Relaxed structures: P63/mmc Ru(10-10) on P2/c ZnWO4(010)

4 cells of Ru(10-10) on 2 of ZnWO4(010), with [1-213] along [001]; the film is strained by +4.0% and −4.5% in the plane and +0.6% along its normal. The learned potential PET-MAD placed the film on the substrate, for up to three pairs of terminations. DFT then relaxed up to 6 Å on each side of the interface, with the rest of the substrate held and the rest of the film rigid, and the same atoms of each slab alone.

The interface (O64Ru40W16Zn16), relaxed in r2SCAN+rVV10:
136
Lattice="0.0412 4.9081 0 -9.322 0 0 0 0 48" pbc="T T F"
O -5.84 2.785 7.396
O -1.179 2.785 7.396
O -8.092 4.588 7.396
O -3.431 4.588 7.396
Zn -4.657 1.235 7.931
Zn 0.004 1.235 7.931
W -6.967 3.686 8.441
W -2.306 3.686 8.441
O -5.961 0.275 8.969
O -1.3 0.275 8.969
O -8.009 2.187 8.969
O -3.348 2.187 8.969
O -5.956 2.75 10.148
O -1.295 2.75 10.148
O -7.971 4.616 10.145
O -3.31 4.616 10.145
W -6.982 1.228 10.617
W -2.321 1.228 10.617
Zn -4.631 3.682 11.361
Zn 0.03 3.682 11.361
O -5.792 0.475 11.715
O -1.131 0.475 11.715
O -8.176 1.979 11.713
O -3.515 1.979 11.713
O -5.77 2.93 13.091
O -1.109 2.93 13.091
O -8.151 4.432 13.091
O -3.49 4.432 13.091
Zn -4.651 1.227 13.41
Zn 0.01 1.227 13.41
W -6.961 3.681 14.202
W -2.3 3.681 14.202
O -5.975 0.316 14.642
O -1.314 0.316 14.642
O -7.988 2.138 14.642
O -3.327 2.138 14.642
O -5.954 2.77 15.841
O -1.293 2.77 15.841
O -7.967 4.592 15.841
O -3.306 4.592 15.841
W -6.981 1.227 16.281
W -2.32 1.227 16.281
Zn -4.63 3.681 17.073
Zn 0.031 3.681 17.073
O -5.791 0.476 17.392
O -1.13 0.476 17.392
O -8.171 1.978 17.392
O -3.51 1.978 17.392
O -5.77 2.93 18.779
O -1.109 2.93 18.779
O -8.151 4.432 18.779
O -3.49 4.432 18.779
Zn -4.651 1.227 19.099
Zn 0.01 1.227 19.099
W -6.961 3.681 19.89
W -2.3 3.681 19.89
O -5.975 0.316 20.331
O -1.314 0.316 20.331
O -7.988 2.138 20.331
O -3.327 2.138 20.331
O -5.954 2.77 21.53
O -1.293 2.77 21.53
O -7.967 4.592 21.53
O -3.306 4.592 21.53
W -6.981 1.227 21.97
W -2.32 1.227 21.97
Zn -4.63 3.681 22.762
Zn 0.031 3.681 22.762
O -5.791 0.476 23.081
O -1.13 0.476 23.081
O -8.171 1.978 23.081
O -3.51 1.978 23.081
O -5.781 2.93 24.466
O -1.105 2.921 24.478
O -8.136 4.431 24.467
O -3.49 4.44 24.478
Zn -9.283 1.223 24.78
Zn -4.674 1.232 24.781
W -6.958 3.68 25.598
W -2.297 3.681 25.575
O -5.95 0.3 26.026
O -1.307 0.321 26.005
O -3.325 2.132 26.006
O -8.005 2.152 26.027
O -5.895 2.748 27.2
O -1.302 2.822 27.239
O -3.287 4.539 27.24
O -8.016 4.612 27.202
W -6.975 1.226 27.629
W -2.314 1.226 27.583
Zn -4.541 3.574 28.516
Zn -0.048 3.785 28.518
O -5.974 0.351 28.828
O -1.073 0.645 28.767
O -3.555 1.808 28.767
O -7.975 2.102 28.829
Ru -3.567 0.729 30.67
Ru -1.054 1.727 30.669
Ru -8.114 3.047 30.665
Ru -5.787 4.317 30.665
Ru -3.452 3.176 31.439
Ru -1.126 4.188 31.439
Ru -8.134 0.579 31.462
Ru -5.807 1.877 31.462
Ru -4.661 0.024 32.918
Ru -2.31 1.228 32.886
Ru -9.281 2.432 32.918
Ru -6.95 3.682 32.937
Ru -6.971 1.228 33.737
Ru -4.634 2.467 33.725
Ru -2.289 3.682 33.72
Ru -9.266 4.896 33.725
Ru -3.477 0.614 35.28
Ru -1.141 1.841 35.28
Ru -8.118 3.067 35.304
Ru -5.781 4.297 35.304
Ru -8.142 0.615 36.068
Ru -5.801 1.842 36.068
Ru -3.461 3.069 36.068
Ru -1.12 4.296 36.068
Ru -4.651 0 37.64
Ru -2.311 1.227 37.64
Ru -9.292 2.454 37.64
Ru -6.951 3.681 37.64
Ru -6.969 1.225 38.429
Ru -4.628 2.452 38.429
Ru -2.288 3.679 38.429
Ru -9.269 4.906 38.429
Ru -3.476 0.613 39.944
Ru -1.136 1.84 39.944
Ru -8.117 3.067 39.944
Ru -5.776 4.294 39.944
Ru -8.141 0.612 40.626
Ru -5.8 1.839 40.626
Ru -3.459 3.066 40.626
Ru -1.118 4.293 40.626

The strained slab of P63/mmc Ru(10-10) alone (Ru40), relaxed in r2SCAN+rVV10:
40
Lattice="0.0412 4.9081 0 -9.322 0 0 0 0 23.04" pbc="T T F"
Ru -3.473 0.615 6.556
Ru -1.135 1.844 6.556
Ru -8.114 3.069 6.556
Ru -5.775 4.297 6.556
Ru -8.133 0.615 7.256
Ru -5.792 1.843 7.256
Ru -3.452 3.069 7.256
Ru -1.11 4.297 7.256
Ru -4.643 0.002 8.779
Ru -2.302 1.229 8.779
Ru -9.283 2.456 8.779
Ru -6.943 3.683 8.779
Ru -9.305 0.003 9.57
Ru -6.965 1.23 9.569
Ru -4.624 2.457 9.57
Ru -2.283 3.684 9.569
Ru -3.474 0.616 11.136
Ru -1.133 1.843 11.136
Ru -8.114 3.07 11.136
Ru -5.773 4.297 11.136
Ru -8.135 0.616 11.909
Ru -5.794 1.843 11.909
Ru -3.453 3.07 11.909
Ru -1.113 4.297 11.909
Ru -4.644 0.001 13.481
Ru -2.303 1.228 13.481
Ru -9.284 2.455 13.481
Ru -6.944 3.682 13.481
Ru -6.962 1.226 14.27
Ru -4.621 2.453 14.27
Ru -2.28 3.68 14.27
Ru -9.261 4.907 14.27
Ru -3.469 0.614 15.784
Ru -1.128 1.841 15.784
Ru -8.11 3.068 15.784
Ru -5.769 4.295 15.784
Ru -8.133 0.613 16.467
Ru -5.793 1.84 16.467
Ru -3.452 3.067 16.467
Ru -1.111 4.294 16.467
